Relaxed structures from a DFT study of randomly placed interstitial N atoms in RhAl (Pm-3m); 6.1 per 100 lattice sites

They can include metastable forms, forms that only their symmetry keeps from distorting, and reference structures, such as a clean host or a free molecule. Many lattices were held, and may come from another functional. Learned potentials proposed many of the starting structures, and made any amorphous part.

A periodic cell (106 Al, 13 N and 106 Rh atoms), relaxed in PBEsol with the lattice free:
225
Lattice="-0.005 -12.2848 6.0392 2.9736 -6.1211 -12.0383 14.869 3.0702 3.005" pbc="T T T"
Al 10.443 -4.628 -10.502
Al 4.394 -7.505 -10.445
Rh 2.961 -9.107 -9.108
Rh 5.951 -9.067 -8.987
Rh 11.911 -6.179 -9.034
Rh 2.943 -6.052 -9.046
Rh 5.952 -6.056 -8.99
Rh 8.935 -6.136 -9.003
Al 4.444 -10.416 -7.552
Al 13.391 -4.617 -7.555
Al 16.326 -4.559 -7.569
Al 4.482 -14.048 -7.473
N 4.383 -12.232 -7.535
Al 7.416 -10.633 -7.45
Al 10.422 -7.707 -7.515
Al 13.401 -7.693 -7.524
Al 7.451 -7.631 -7.512
Al 4.414 -7.547 -7.54
Al 10.442 -4.884 -7.501
Al 4.451 -4.555 -7.516
Al 7.446 -4.579 -7.497
N 10.444 -3.061 -7.53
Rh 2.89 -9.096 -6.137
Rh 2.929 -6.057 -6.065
Rh 14.861 -6.118 -6.1
Rh 5.903 -6.04 -6.055
Rh 2.957 -3.054 -6.097
Rh 14.858 -3.028 -6.09
Rh 2.95 -15.412 -5.972
Rh 8.964 -12.243 -5.973
Rh 11.91 -12.245 -6.005
Rh 8.948 -9.204 -6.015
Rh 11.9 -9.211 -6.021
Rh 14.845 -9.207 -6.038
Rh 5.887 -8.92 -6.034
Rh 8.988 -6.158 -5.997
Rh 11.926 -6.189 -6.022
Rh 11.957 -3.061 -6.037
Rh 5.938 -3.031 -6.025
Rh 8.929 -3.015 -5.986
Rh 5.934 -15.398 -5.937
Rh 5.947 -12.534 -5.815
Rh 2.953 -12.365 -5.745
N 5.883 -10.663 -4.945
N 16.587 -9.231 -4.593
Al 16.39 -7.44 -4.627
Al 1.434 -4.588 -4.555
Al 13.378 -4.644 -4.589
Al 16.326 -4.501 -4.609
Al 13.35 -1.471 -4.581
Al 10.422 -13.755 -4.492
Al 13.374 -13.794 -4.507
Al 16.371 -11.016 -4.499
Al 7.638 -10.784 -4.48
Al 10.456 -10.715 -4.506
Al 13.386 -10.735 -4.526
Al 7.487 -7.901 -4.483
Al 10.442 -7.708 -4.501
Al 13.404 -7.68 -4.522
Al 4.365 -7.617 -4.513
N 7.406 -6.091 -4.47
Al 4.442 -4.57 -4.53
Al 10.458 -4.599 -4.499
Al 7.451 -4.284 -4.495
Al 10.439 -1.507 -4.507
Al 16.314 -1.504 -4.544
Al 7.456 -16.858 -4.427
Al 4.445 -16.849 -4.448
Al 4.419 -13.897 -4.419
Al 7.471 -13.855 -4.399
Al 4.14 -10.712 -4.442
Rh 2.917 -3.085 -3.282
Rh 14.889 -6.114 -3.173
Rh 14.804 -3.037 -3.178
Rh 5.902 -9.197 -3.085
Rh 11.936 -3.09 -3.116
Rh 2.938 -15.364 -2.983
Rh 5.938 -15.366 -2.952
Rh 8.914 -15.346 -2.983
Rh 11.926 -15.333 -3.039
Rh 14.85 -15.331 -3.003
Rh 17.809 -15.289 -2.982
Rh 8.953 -12.26 -2.977
Rh 14.843 -12.291 -2.998
Rh 11.912 -12.23 -3.013
Rh 8.939 -9.216 -2.994
Rh 11.884 -9.202 -3.005
Rh 14.802 -9.238 -3.011
Rh 11.912 -6.18 -3.012
Rh 2.941 -6.145 -3.039
Rh 5.878 -6.095 -2.963
Rh 8.993 -6.121 -2.964
Rh 8.996 -3.051 -2.981
Rh 5.947 -12.368 -2.94
Rh 2.946 -12.34 -2.907
Rh 2.885 -9.25 -2.87
Rh 6.056 -3.023 -2.942
Al 7.444 -10.8 -1.552
Al 4.464 -7.755 -1.592
N 4.362 -3.031 -1.649
Al 4.456 -13.839 -1.478
Al 7.429 -13.79 -1.471
Al 13.376 -13.766 -1.502
Al 16.309 -13.797 -1.494
Al 10.443 -13.52 -1.478
Al 4.453 -10.798 -1.517
Al 16.322 -10.803 -1.471
Al 10.413 -10.677 -1.476
Al 13.373 -10.716 -1.503
Al 16.26 -7.945 -1.462
Al 1.422 -7.734 -1.474
Al 10.411 -7.669 -1.483
Al 13.378 -7.736 -1.501
Al 7.439 -7.644 -1.542
N 16.278 -6.118 -1.5
Al 13.396 -4.914 -1.484
Al 7.467 -4.578 -1.467
Al 10.467 -4.596 -1.494
Al 16.295 -4.297 -1.54
N 13.412 -3.091 -1.497
N 1.626 -3.012 -1.547
Al 10.444 -1.56 -1.477
Al 7.482 -1.526 -1.474
Al 13.395 -1.267 -1.502
Al 1.512 -1.213 -1.481
Al 1.478 -10.838 -1.432
Al 1.562 -4.839 -1.38
Al 4.346 -4.831 -1.388
Al 4.437 -1.247 -1.439
Rh 6.004 -9.258 -0.241
Rh 2.989 -12.332 0.015
Rh 5.954 -12.308 0.016
Rh 8.929 -12.252 0.028
Rh 14.842 -12.264 -0.002
Rh 11.897 -12.202 -0.005
Rh 2.988 -9.397 0.038
Rh 8.901 -9.183 -0.04
Rh 11.873 -9.197 0.02
Rh 2.959 -6.636 0.038
Rh 5.952 -6.163 -0.011
Rh 11.892 -6.181 0.031
Rh 8.957 -6.107 0.014
N 2.969 -4.62 0.043
Rh 8.988 -3.077 0.02
Rh 6.03 -3.041 0.02
Rh 8.927 -0.039 0.04
Rh 14.838 0.025 0.022
Rh 14.825 -9.259 0.053
Rh 11.952 -3.112 0.144
Rh 14.827 -3.074 0.147
Rh 11.87 -0.055 0.077
Rh 5.978 0.013 0.063
Rh 2.976 0.138 0.076
Rh 14.864 -6.211 0.164
Rh 2.906 -2.619 0.256
Al 4.582 -7.859 1.274
Al 4.412 -4.506 1.428
Al 1.518 -13.787 1.491
Al 4.476 -13.823 1.524
Al 7.44 -13.809 1.538
Al 7.43 -10.967 1.546
Al 1.507 -10.787 1.526
Al 4.511 -10.81 1.5
Al 16.338 -10.759 1.524
Al 10.362 -10.703 1.526
Al 13.354 -10.727 1.537
N 7.088 -9.175 1.547
Al 10.379 -7.672 1.534
Al 13.349 -7.696 1.542
Al 7.459 -7.381 1.531
Al 1.572 -4.552 1.464
Al 7.418 -4.556 1.5
Al 10.425 -4.605 1.527
Al 7.451 -1.575 1.524
Al 10.445 -1.577 1.527
Al 10.392 1.536 1.512
Al 13.37 1.563 1.51
Al 1.498 -7.839 1.554
Al 13.381 -4.673 1.581
Al 4.519 -1.454 1.583
Al 13.389 -1.507 1.581
Rh 0.094 -6.141 2.732
Rh 2.99 -12.278 2.992
Rh 5.953 -12.311 3.048
Rh 8.922 -12.315 3.037
Rh 11.868 -12.324 2.964
Rh 14.86 -12.257 2.98
Rh 3.015 -9.369 3.047
Rh 14.869 -9.215 3.033
Rh 11.868 -9.127 3.012
Rh 8.923 -6.088 3.042
Rh 11.868 -6.131 3.042
Rh 5.916 -5.994 3.011
Rh 3.139 -5.919 3.035
Rh 8.928 -3.082 3.024
Rh 14.876 -3.14 3.006
Rh 5.957 -3.031 3.033
Rh 11.865 -0.002 3.019
Rh 14.819 0.06 3.016
Rh 8.867 -9.174 3.086
N 4.367 -7.608 3.053
Rh 14.844 -6.217 3.072
Rh 11.894 -3.088 3.056
Rh 5.985 -9.325 3.327
N 11.871 -10.759 4.539
Al 10.085 -10.731 4.548
Al 10.353 -7.664 4.527
Al 13.369 -7.675 4.53
Al 7.428 -4.601 4.518
Al 10.421 -4.597 4.538
Al 13.386 -4.648 4.526
Al 13.417 -1.52 4.459
Al 4.466 -10.756 4.629
Al 7.406 -10.811 4.619
Al 1.506 -10.74 4.552
Al 13.661 -10.718 4.555
Al 7.419 -7.613 4.573
Al 4.498 -7.726 4.856
Rh 14.876 -9.174 6.046
Rh 11.879 -6.151 6.022
Rh 14.876 -6.209 6.033
Rh 8.893 -9.186 6.073
Rh 11.876 -9.136 6.055
Rh 5.965 -9.235 6.168
Al 13.353 -7.713 7.537

A periodic cell (106 Al, 13 N and 106 Rh atoms), relaxed in PBEsol with the lattice free:
225
Lattice="-2.9871 12.4665 5.8811 2.9882 -6.2413 11.7774 14.9393 3.1183 -0.0008" pbc="T T T"
Al 4.587 1.609 1.32
Al 7.414 1.558 1.331
Al 1.544 1.619 1.378
Al 10.429 1.599 1.424
Al 13.452 4.73 1.412
Al 10.449 4.692 1.457
Al 7.54 4.773 1.519
Rh 6.003 -0.021 2.876
Rh 3.053 0.102 2.872
Rh 3.013 3.119 2.9
Rh 6.001 3.091 2.889
Rh 8.951 3.074 2.893
Rh 0.003 3.162 2.923
Rh 11.936 3.163 2.883
Rh 14.978 3.326 2.862
Rh 11.951 6.197 2.948
Rh -0.023 6.182 2.97
Rh 2.94 6.199 2.955
Rh 9.01 6.208 2.979
Rh 6.108 6.264 2.994
Al 1.594 -1.336 4.349
Al 7.448 1.525 4.348
Al 4.53 1.555 4.348
Al 13.427 1.737 4.347
Al 13.486 4.676 4.348
Al 4.504 -1.484 4.38
Al 1.52 1.648 4.361
Al 10.45 1.552 4.367
Al 4.516 4.388 4.401
Al 7.466 4.542 4.385
Al 10.453 4.551 4.379
Al 1.459 4.651 4.43
Al 1.475 7.774 4.432
Al 10.388 7.798 4.408
Al -1.447 7.851 4.408
Al 7.466 10.986 4.396
Al 10.506 11.044 4.409
N 4.528 6.213 4.452
Al 7.601 7.848 4.5
Al 13.345 7.788 4.475
Al 4.565 8.037 4.463
N 11.769 7.793 5.693
Rh 8.963 -0.008 5.835
Rh 12 0.049 5.807
Rh 3.018 0.125 5.829
Rh 14.993 0.523 5.818
Rh 14.984 3.273 5.844
Rh 0.094 12.452 5.849
Rh 5.985 0.064 5.853
Rh 8.933 2.936 5.861
Rh 5.974 3.049 5.893
Rh 11.959 3.014 5.863
Rh 0.006 3.13 5.873
Rh 2.998 3.141 5.877
Rh 8.902 5.732 5.919
Rh 12.047 5.791 5.927
Rh 2.932 6.231 5.89
Rh 6.072 6.202 5.922
Rh -0.029 6.262 5.903
N 9.033 7.786 5.855
Rh 2.986 9.226 5.914
Rh 0.007 9.338 5.904
Rh 6.054 9.395 5.912
Rh 12.022 9.795 5.937
Rh 8.995 9.86 5.942
Rh 3.033 12.01 5.88
Rh 5.971 12.46 5.874
Rh 8.985 12.636 5.887
Rh 11.99 12.635 5.875
Al 10.544 -1.447 7.244
Al 13.582 -1.29 7.208
Al 10.474 7.913 7.173
Al 1.546 -1.425 7.331
Al 4.41 -1.407 7.278
Al 10.449 1.469 7.324
Al 1.524 1.57 7.323
Al 4.5 1.577 7.346
Al 13.444 1.618 7.345
Al 1.491 4.747 7.334
Al 7.561 7.841 7.293
Al 13.487 7.791 7.252
Al -1.425 11.066 7.27
Al 10.455 14.203 7.26
Al 7.534 -1.511 7.355
Al 7.462 1.506 7.353
Al 10.439 4.326 7.358
Al 7.37 4.53 7.393
Al 13.548 4.584 7.4
Al 4.484 4.683 7.371
Al 1.482 7.801 7.392
Al 4.533 7.81 7.378
Al 1.497 10.844 7.386
Al 4.542 10.827 7.395
Al 7.477 11.026 7.422
Al 10.577 11.104 7.5
Al 13.403 11.062 7.503
N 10.511 6.147 7.775
Rh 11.991 9.045 8.726
Rh 11.985 13.03 8.746
Rh 2.909 -2.868 8.807
Rh 9.417 -2.877 8.829
Rh 5.649 -2.849 8.782
Rh 8.975 0.032 8.822
Rh 12.002 -0.019 8.766
Rh 3.019 0.076 8.8
Rh 6.003 0.053 8.821
Rh 14.937 0.077 8.778
Rh 11.92 2.865 8.847
Rh 8.909 3.017 8.835
Rh 0.135 3.102 8.789
Rh 3.033 3.13 8.775
Rh 5.941 3.081 8.847
Rh 14.973 3.081 8.816
Rh 8.716 6.135 8.825
Rh 5.919 6.245 8.849
Rh -0.01 6.31 8.828
Rh 3.003 6.299 8.842
Rh 12.276 6.324 8.815
Rh 6.014 9.355 8.828
Rh 9.017 9.403 8.814
Rh 0 9.457 8.83
Rh 5.966 12.491 8.792
Rh 8.995 12.599 8.797
Rh 3.016 9.339 8.853
N 11.98 11.036 9.044
N 7.523 -3.509 9.09
N 3.039 -4.674 10.014
N 11.903 4.62 9.97
Al 7.472 -1.609 10.176
Al 16.178 -1.521 10.217
Al 10.397 7.662 10.166
Al 4.838 -4.694 10.25
Al 4.467 -1.454 10.326
Al 13.446 -1.506 10.27
Al 10.591 -1.389 10.316
Al 1.541 1.274 10.324
Al 4.516 1.511 10.319
Al 7.46 1.525 10.312
Al 10.43 1.513 10.318
Al 13.485 1.508 10.305
Al 16.405 1.559 10.321
N 1.588 3.12 10.305
Al 7.366 4.622 10.314
Al 10.123 4.622 10.303
Al 13.699 4.593 10.294
Al 4.507 4.695 10.296
Al 1.502 4.968 10.287
Al 7.465 7.802 10.285
Al 13.599 7.782 10.263
Al 1.469 7.873 10.333
Al 4.515 10.924 10.273
Al 7.524 10.943 10.253
Al 10.533 10.942 10.306
Al 13.404 10.963 10.346
Al 4.476 7.82 10.38
N 9.007 -4.656 11.607
Rh 14.927 -3.06 11.741
Rh 2.98 -3.047 11.742
Rh 11.982 6.079 11.736
Rh 12.008 8.864 11.74
Rh 8.937 9.332 11.75
Rh -0.017 9.449 11.729
N 11.977 10.911 11.695
Rh 11.952 -3.059 11.755
Rh 5.97 -3.02 11.762
Rh 9.051 -2.63 11.783
Rh 3.004 -0.031 11.805
Rh 6.003 -0.005 11.785
Rh 11.999 0.043 11.78
Rh 14.93 -0.004 11.78
Rh 8.984 0.122 11.806
Rh 3.052 3.035 11.821
Rh 11.961 3.033 11.764
Rh 14.953 3.024 11.792
Rh 5.984 3.06 11.781
Rh 8.944 3.074 11.801
Rh 3.044 5.986 11.845
Rh 14.979 6.145 11.788
Rh 5.975 6.235 11.789
Rh 8.913 6.18 11.77
Rh -0.013 6.274 11.78
Rh 6.021 9.395 11.755
Rh 2.998 9.626 11.775
N 3.044 7.808 12.771
Al 13.367 10.977 13.15
Al 1.49 4.618 13.247
Al 4.56 4.565 13.246
Al 7.487 4.605 13.239
Al 10.464 4.614 13.225
Al 13.469 4.619 13.237
Al 10.464 7.451 13.202
Al 13.517 7.653 13.23
N 10.481 9.316 13.2
Al 4.488 -1.574 13.252
Al 7.478 -1.505 13.266
Al 1.509 1.462 13.278
Al 4.506 1.475 13.264
Al 7.492 1.544 13.273
Al 16.424 1.524 13.285
Al 10.522 1.563 13.29
Al 13.443 1.559 13.315
Al 7.478 7.74 13.267
Al 1.268 7.832 13.296
Al 4.761 7.858 13.419
Rh 3.023 2.997 14.703
Rh 6.01 2.997 14.714
Rh 9.029 3.096 14.727
Rh 14.94 3.15 14.743
Rh 0.025 6.009 14.712
Rh 3.047 6.022 14.695
Rh 6.03 6.002 14.72
Rh 8.965 6.191 14.718
Rh 11.97 6.189 14.703
Rh 14.972 6.17 14.681
Rh 11.979 9.297 14.702
Rh 9.094 9.376 14.72
Rh 11.98 3.174 14.754
Al 4.478 4.528 16.157
Al 1.572 4.62 16.158
Al 7.544 4.579 16.167
Al 4.628 7.572 16.195
Al 7.492 7.774 16.166
Al 10.445 7.771 16.195
Al 13.42 7.778 16.156
Rh 0.029 6.242 17.55

A periodic cell (106 Al, 13 N and 106 Rh atoms), relaxed in PBEsol with the lattice free:
225
Lattice="0.0066 -6.1418 11.875 -9.0495 9.2182 5.9357 -12.0571 -9.2061 -2.9725" pbc="T T T"
Al -13.609 -7.641 -1.537
Al -10.571 -7.933 -1.45
N -10.544 -6.131 -1.296
Rh -12.086 -9.131 0.041
Rh -8.834 -6.162 -0.016
Rh -12.264 -6.1 -0.027
Rh -15.167 -6.041 0.005
Rh -8.978 -3.104 -0.022
Rh -5.981 -3.094 0.001
Al -10.541 -4.657 1.185
Al -1.491 -1.53 1.243
Al -10.5 -1.591 1.446
Al -13.597 -7.572 1.548
Al -10.551 -7.629 1.468
Al -4.515 -4.66 1.49
Al -16.619 -4.568 1.482
Al -13.629 -4.576 1.454
Al -7.433 -4.617 1.461
Al -13.293 -1.581 1.501
Al -7.518 -1.571 1.498
N -15.094 -1.508 1.472
Al -4.487 -1.543 1.506
Al -4.561 1.552 1.494
Rh -2.989 -3.277 2.931
Rh -8.999 -3.11 2.948
Rh -9.073 -0.081 2.923
Rh -12.024 -12.226 2.976
Rh -8.922 -9.187 2.986
Rh -12.118 -9.112 3.021
Rh -5.947 -6.211 2.981
Rh -15.156 -6.098 3.012
Rh -12.253 -6.051 3.006
Rh -8.843 -6.134 2.964
N -10.522 -4.775 3
Rh -15.116 -3.115 3.004
Rh -12.1 -3.105 2.992
Rh -5.997 -3.136 2.955
Rh -18.13 -3.025 3.006
N -1.938 -1.46 2.992
Rh -18.111 0.024 2.981
Rh -12.054 -0.02 2.953
Rh -6.029 0.046 2.961
Rh -15.075 0.052 2.994
Rh -3.023 0.308 2.98
Rh -9.079 2.78 2.954
Rh -6.073 3.078 2.959
N -9.076 4.562 4.016
Al -4.196 -1.477 4.347
Al -10.531 -7.332 4.417
Al -4.526 -4.613 4.377
Al -7.777 -1.554 4.414
Al -13.555 -1.527 4.447
Al -13.567 1.517 4.439
Al -10.599 1.475 4.449
Al -7.546 1.539 4.433
Al -13.599 4.558 4.441
Al -10.529 -10.969 4.478
Al -13.654 -10.672 4.506
N -10.509 -9.152 4.483
Al -7.428 -7.663 4.481
Al -13.648 -7.604 4.497
Al -13.649 -4.56 4.528
Al -7.504 -4.648 4.487
Al -16.608 -4.546 4.476
Al -19.652 -1.519 4.458
Al -16.611 -1.498 4.466
Al -10.576 -1.537 4.454
Al -16.536 1.495 4.455
Al -4.526 1.66 4.46
Al -10.826 4.579 4.457
Al -7.33 4.632 4.48
N -5.983 -1.505 4.684
Al -1.428 -1.457 4.731
Al -10.604 -4.547 4.808
Rh -12.158 -9.245 5.898
Rh -8.892 -9.225 5.908
Rh -5.945 -6.184 5.948
Rh -5.993 -3.242 5.895
Rh -18.117 -2.997 5.936
Rh -3.022 -2.938 5.95
Rh -15.06 0.017 5.944
Rh -9.054 0.018 5.898
Rh -12.074 0.052 5.913
Rh -6.028 0.236 5.856
Rh -15.005 3.042 5.945
Rh -12.079 3.036 5.923
Rh -9.084 3.02 5.899
Rh -12.1 6.119 5.938
Rh -9.068 6.208 5.913
Rh -12.049 -12.242 5.982
Rh -15.162 -9.252 5.97
Rh -12.09 -6.305 6.005
Rh -8.971 -6.156 5.961
Rh -15.153 -6.033 5.981
Rh -9.011 -3.071 5.955
Rh -15.119 -2.982 5.951
Rh -12.065 -2.834 5.999
Rh -18.072 0.007 5.96
Rh -3.06 0.101 5.963
Rh -6.055 3.161 5.967
N -11.978 -4.577 7.244
Al -7.508 -1.532 7.328
Al -10.549 4.576 7.345
Al -13.566 -10.771 7.426
Al -10.518 -10.746 7.421
Al -13.414 -7.779 7.413
Al -16.96 -7.669 7.396
Al -10.471 -7.75 7.394
Al -7.431 -7.73 7.383
Al -4.436 -7.72 7.363
Al -7.434 -4.653 7.425
Al -16.681 -4.518 7.405
Al -13.791 -4.498 7.416
Al -19.605 -1.47 7.431
Al -16.583 -1.485 7.441
Al -13.611 -1.458 7.439
Al -4.545 -1.484 7.386
Al -10.507 -1.436 7.405
Al -16.533 1.525 7.433
Al -13.528 1.519 7.447
Al -10.565 1.546 7.423
Al -7.577 1.622 7.36
Al -7.602 4.649 7.41
Al -4.521 -4.563 7.453
Al -1.507 -4.264 7.452
Al -4.566 1.592 7.451
Al -10.182 -4.657 7.572
N -15.189 -7.659 7.75
Rh -6.107 0.027 8.733
Rh -9.043 0.077 8.826
Rh -12.077 -15.303 8.892
Rh -12.13 -12.253 8.93
Rh -8.941 -12.299 8.922
Rh -15.141 -9.434 8.864
Rh -8.955 -9.287 8.852
Rh -5.972 -9.257 8.891
Rh -12.049 -9.238 8.875
Rh -8.964 -6.438 8.919
Rh -12.057 -6.246 8.868
Rh -5.951 -6.217 8.893
Rh -18.141 -6.061 8.922
Rh -15.146 -5.904 8.875
Rh -6.006 -3.073 8.875
Rh -18.097 -3.029 8.903
Rh -15.115 -2.998 8.916
Rh -12.042 -2.983 8.867
Rh -3.047 -3.039 8.939
Rh -9.016 -2.843 8.865
Rh -15.022 0.01 8.927
Rh -12.04 -0.012 8.918
Rh -12.045 3.039 8.891
Rh -9.09 3.114 8.866
Rh -6.095 3.16 8.894
Rh -9.039 6.136 8.888
Rh -3.008 -6.131 8.992
N -9.027 -4.633 9.995
Al -10.502 -10.484 10.309
Al -13.588 -7.682 10.324
Al -16.643 -7.642 10.35
Al -13.581 -1.621 10.349
Al -10.479 4.702 10.338
Al -13.631 -10.709 10.376
Al -7.447 -10.745 10.379
Al -7.428 -7.765 10.396
Al -10.566 -7.713 10.365
Al -4.483 -7.712 10.377
Al -10.794 -4.655 10.392
Al -7.256 -4.695 10.383
Al -19.608 -4.564 10.409
Al -16.611 -4.569 10.399
Al -13.6 -4.616 10.358
Al -4.492 -4.622 10.386
Al -1.534 -4.542 10.435
Al -7.478 -1.776 10.43
Al -10.528 -1.596 10.36
Al -4.613 -1.572 10.386
Al -16.541 -1.548 10.401
N -7.476 0.043 10.376
Al -10.63 1.529 10.444
Al -7.65 1.859 10.395
Al -7.568 4.693 10.373
Al -13.464 1.507 10.452
Rh -15.11 -9.197 11.82
Rh -12.059 -9.214 11.835
Rh -9.001 -6.266 11.847
Rh -12.066 -6.204 11.848
Rh -15.098 -6.124 11.816
Rh -12.009 3.53 11.783
Rh -5.987 -6.206 11.887
Rh -18.124 -6.084 11.872
Rh -3.044 -6.134 11.897
Rh -12.08 -3.234 11.876
Rh -18.082 -3.073 11.894
Rh -15.086 -3.101 11.875
Rh -9.042 -3.101 11.878
Rh -6.025 -3.125 11.896
Rh -3.071 -3.11 11.89
Rh -12.055 -0.503 11.876
Rh -14.995 -0.064 11.878
Rh -9.054 -0.05 11.926
N -12.094 1.529 11.884
Rh -9.072 3.171 11.851
Rh -6.113 0.005 12.034
Al -13.56 -4.654 13.338
Al -10.555 -4.706 13.31
Al -7.528 -4.684 13.335
Al -16.541 -1.566 13.348
Al -10.66 1.278 13.256
Al -16.889 -7.658 13.351
Al -19.602 -4.56 13.388
Al -16.598 -4.597 13.362
Al -13.597 -1.652 13.388
Al -10.492 -1.662 13.405
Al -7.607 -1.609 13.421
Al -4.584 -1.527 13.379
Al -7.596 1.608 13.374
N -10.581 3.117 13.404
Rh -15.055 -3.1 14.842
Rh -12.071 -3.149 14.82
Rh -12.093 -0.067 14.823
Rh -6.076 0.032 14.862
Rh -9.069 0.246 14.867
Rh -9.067 3.176 14.904
Al -10.635 1.533 16.307
Al -7.583 1.613 16.34
